Relaxed surfaces of Pt2SO (P-4m2)

Miller indices refer to the conventional cell with roughly a = 3.3 Å, c = 5.7 Å. A slab's termination, or an adsorbate's site, needn't be the most stable one. Unless it was free, the lattice is the bulk crystal's, which may come from another functional.

A (101) slab (5 O, 10 Pt and 5 S atoms), relaxed in r2SCAN with the first 6 atoms held:
20
Lattice="3.297 0 0 0 6.5777 0 0 0 27.058" pbc="T T F"
O 0 0.81 11.389
S 0 3.273 12.816
Pt 0 1.164 13.5
Pt 1.648 4.555 13.559
O 0 5.735 14.242
S 0 1.62 15.669
S 0 6.491 7.046
Pt 0 4.413 7.849
Pt 1.648 1.156 7.904
O 0 2.366 8.581
S 0 4.915 9.984
Pt 0 2.804 10.642
Pt 1.648 6.218 10.671
Pt 1.648 2.906 16.41
Pt 0 6.105 16.364
O 0 4.114 17.057
S 0 6.47 18.582
Pt 0 4.265 19.108
Pt 1.648 1.238 19.215
O 0 2.437 19.784

A (100) slab (10 O, 20 Pt and 10 S atoms), relaxed in r2SCAN:
40
Lattice="3.297 0 0 0 11.3835 0 0 0 30.7048" pbc="T T F"
S 0 11.221 7.124
Pt 1.648 1.34 7.301
O 0 2.671 7.315
Pt 0 4.017 8.711
Pt 0 9.858 8.883
S 0 5.685 10.248
Pt 1.648 1.484 10.345
O 0 2.861 10.419
Pt 1.648 7.166 10.42
S 0 0.011 10.452
O 0 8.515 10.576
Pt 0 4.28 12
Pt 0 9.954 12.125
S 0 5.77 13.634
Pt 1.648 1.571 13.73
O 0 2.928 13.683
Pt 1.648 7.252 13.685
S 0 0.09 13.757
O 0 8.62 13.756
Pt 0 4.3 15.295
Pt 0 9.992 15.41
O 0 2.928 16.949
S 0 5.782 16.948
Pt 1.648 1.56 17.02
Pt 1.648 7.262 16.975
O 0 8.62 17.022
S 0 0.079 17.071
Pt 0 4.262 18.579
Pt 0 9.972 18.704
O 0 2.823 20.129
Pt 1.648 1.474 20.284
S 0 5.703 20.253
O 0 8.553 20.285
Pt 1.648 7.176 20.36
S 0 11.376 20.457
Pt 0 4.167 21.822
Pt 0 9.709 21.994
Pt 1.648 7.032 23.404
O 0 8.363 23.39
S 0 5.529 23.58

A (201) slab (14 O, 28 Pt and 14 S atoms), relaxed in r2SCAN with the first 20 atoms held:
56
Lattice="6.5939 0 0 0 11.8513 0 0 0 24.9244" pbc="T T F"
S 0 10.017 10.689
S 3.297 10.017 10.689
Pt 1.648 11.44 11.101
Pt 4.945 11.44 11.101
O 0 0.899 11.481
O 3.297 0.899 11.481
Pt 0 8.135 11.86
Pt 3.297 8.135 11.86
S 0 3.633 12.272
S 3.297 3.633 12.272
Pt 1.648 5.056 12.685
Pt 4.945 5.056 12.685
O 0 6.366 13.064
O 3.297 6.366 13.064
Pt 0 1.751 13.444
Pt 3.297 1.751 13.444
S 0 9.1 13.856
S 3.297 9.1 13.856
Pt 1.648 10.523 14.268
Pt 4.945 10.523 14.268
Pt 6.273 4.362 6.947
S 3.247 10.785 7.396
S 6.534 10.772 7.406
Pt 4.248 3.042 7.567
Pt 1.577 0.287 8.019
Pt 4.897 0.307 8.068
O 3.189 1.548 8.529
O 6.578 1.487 8.564
Pt 3.302 9 8.723
Pt 6.559 8.985 8.734
S 0.037 4.521 9.051
S 3.404 4.478 9.057
Pt 1.715 5.907 9.441
Pt 5 5.911 9.629
O 3.322 7.207 9.945
O 0.068 7.204 9.956
Pt 0.023 2.613 10.23
Pt 3.249 2.633 10.317
O 3.295 0 14.613
O 6.593 0 14.614
Pt 0.004 7.202 15.063
Pt 3.295 7.202 15.062
S 0.001 2.698 15.475
S 3.298 2.699 15.476
Pt 1.65 4.162 15.678
Pt 4.947 4.168 15.661
O 0.002 5.414 15.929
O 3.298 5.415 15.929
Pt 3.309 0.715 16.548
Pt 6.588 0.716 16.548
S 0.004 8.17 17.1
S 3.298 8.169 17.1
Pt 1.651 9.662 17.251
Pt 4.948 9.656 17.257
O 3.303 10.931 17.582
O 6.593 10.932 17.582

A (211) slab (8 O, 16 Pt and 8 S atoms), relaxed in r2SCAN with the first 14 atoms held:
32
Lattice="6.5777 0 0 -3.2726 6.5898 0 0 0 24.925" pbc="T T F"
Pt -1.282 3.117 10.307
Pt -2.817 6.361 10.336
S 1.653 5.769 10.678
O 4.115 4.534 11.392
Pt 3.643 0.647 11.734
Pt 2.108 3.891 11.764
S 0 3.299 12.106
O 2.463 2.064 12.819
Pt 0.456 1.421 13.191
Pt -1.282 4.767 13.161
S 4.925 0.829 13.533
O -2.463 6.184 14.247
Pt 3.643 2.297 14.589
Pt 2.108 5.54 14.618
O -1.176 5.575 7.479
S 1.648 4.214 7.702
Pt 3.545 5.43 7.807
Pt 5.135 0.856 7.971
O 4.128 2.688 8.597
Pt 2.164 2.36 8.915
Pt 0.197 5.55 8.886
S 0.075 1.724 9.265
O 2.433 0.444 10.023
S 0.001 4.925 14.968
O 2.372 3.596 15.574
Pt 0.413 2.967 15.953
Pt -1.15 6.478 16.114
S 4.867 2.565 16.48
Pt 3.71 4.643 16.808
O 0.802 1.197 16.911
Pt 5.546 0.282 17.148
S 0.283 6.357 17.816
